Relaxed crystal structures

Ca7La16BeSn8O48 (P1), relaxed in HSE06:
{"group": "P1", "cell": {"a": 11.732, "b": 11.75, "c": 11.584, "alpha": 60.74, "beta": 60.34, "gamma": 60.42}, "sites": [["Be", "1a", 0.1137, 0.9396, 0.9819], ["Ca", "1a", 0.4955, 0.0019, 0.0086], ["Ca", "1a", 0.9901, 0.5038, 0.0069], ["Ca", "1a", 0.9903, 0.0058, 0.5057], ["Ca", "1a", 0.5051, 0.4961, 0.9961], ["Ca", "1a", 0.5088, 0.0016, 0.4856], ["Ca", "1a", 0.009, 0.4958, 0.4951], ["Ca", "1a", 0.4952, 0.5004, 0.5157], ["Sn", "1a", 0.2524, 0.2489, 0.2492], ["Sn", "1a", 0.7476, 0.2533, 0.2529], ["Sn", "1a", 0.2488, 0.7488, 0.248], ["Sn", "1a", 0.2495, 0.2455, 0.7534], ["Sn", "1a", 0.747, 0.7453, 0.2508], ["Sn", "1a", 0.7453, 0.2558, 0.7487], ["Sn", "1a", 0.2543, 0.7578, 0.7498], ["Sn", "1a", 0.7601, 0.7475, 0.748], ["La", "1a", 0.1218, 0.1089, 0.1194], ["La", "1a", 0.6583, 0.1376, 0.1115], ["La", "1a", 0.1199, 0.6102, 0.1248], ["La", "1a", 0.1393, 0.1328, 0.6227], ["La", "1a", 0.603, 0.6395, 0.1408], ["La", "1a", 0.6289, 0.1081, 0.6179], ["La", "1a", 0.1294, 0.6518, 0.6313], ["La", "1a", 0.6466, 0.6173, 0.6307], ["La", "1a", 0.882, 0.9049, 0.8834], ["La", "1a", 0.412, 0.8536, 0.864], ["La", "1a", 0.8776, 0.3783, 0.8865], ["La", "1a", 0.8877, 0.859, 0.3485], ["La", "1a", 0.3522, 0.3627, 0.8877], ["La", "1a", 0.3763, 0.8935, 0.3749], ["La", "1a", 0.8602, 0.3653, 0.382], ["La", "1a", 0.3722, 0.3875, 0.3854], ["O", "1a", 0.1309, 0.8342, 0.9237], ["O", "1a", 0.6141, 0.8171, 0.9212], ["O", "1a", 0.1258, 0.3123, 0.9247], ["O", "1a", 0.0972, 0.8225, 0.4141], ["O", "1a", 0.6924, 0.33, 0.9015], ["O", "1a", 0.619, 0.8045, 0.4277], ["O", "1a", 0.1923, 0.321, 0.4055], ["O", "1a", 0.621, 0.32, 0.424], ["O", "1a", 0.9272, 0.1161, 0.7903], ["O", "1a", 0.9281, 0.6075, 0.8131], ["O", "1a", 0.9221, 0.166, 0.3108], ["O", "1a", 0.4196, 0.1431, 0.8171], ["O", "1a", 0.9137, 0.647, 0.3196], ["O", "1a", 0.422, 0.667, 0.8123], ["O", "1a", 0.4388, 0.1051, 0.2886], ["O", "1a", 0.3964, 0.612, 0.3445], ["O", "1a", 0.8097, 0.9163, 0.1506], ["O", "1a", 0.8245, 0.9083, 0.6681], ["O", "1a", 0.3175, 0.9078, 0.1691], ["O", "1a", 0.799, 0.4333, 0.1249], ["O", "1a", 0.3212, 0.9254, 0.6236], ["O", "1a", 0.8364, 0.4058, 0.5909], ["O", "1a", 0.3351, 0.4046, 0.0906], ["O", "1a", 0.3013, 0.4247, 0.6422], ["O", "1a", 0.8665, 0.1815, 0.0868], ["O", "1a", 0.3062, 0.1756, 0.0958], ["O", "1a", 0.8847, 0.693, 0.0712], ["O", "1a", 0.8032, 0.1806, 0.5949], ["O", "1a", 0.3985, 0.6779, 0.0802], ["O", "1a", 0.3716, 0.1773, 0.584], ["O", "1a", 0.857, 0.684, 0.5721], ["O", "1a", 0.3467, 0.6944, 0.5775], ["O", "1a", 0.0991, 0.8836, 0.1411], ["O", "1a", 0.0687, 0.3962, 0.2011], ["O", "1a", 0.0814, 0.8551, 0.6892], ["O", "1a", 0.5811, 0.837, 0.184], ["O", "1a", 0.0813, 0.333, 0.6905], ["O", "1a", 0.5719, 0.3433, 0.1944], ["O", "1a", 0.5971, 0.8821, 0.6644], ["O", "1a", 0.5605, 0.3977, 0.7128], ["O", "1a", 0.1896, 0.0527, 0.8855], ["O", "1a", 0.1637, 0.097, 0.4053], ["O", "1a", 0.6602, 0.1019, 0.9107], ["O", "1a", 0.1839, 0.5868, 0.8726], ["O", "1a", 0.7016, 0.0695, 0.3753], ["O", "1a", 0.1766, 0.5934, 0.3215], ["O", "1a", 0.6797, 0.5919, 0.8426], ["O", "1a", 0.6841, 0.5735, 0.3511]]}
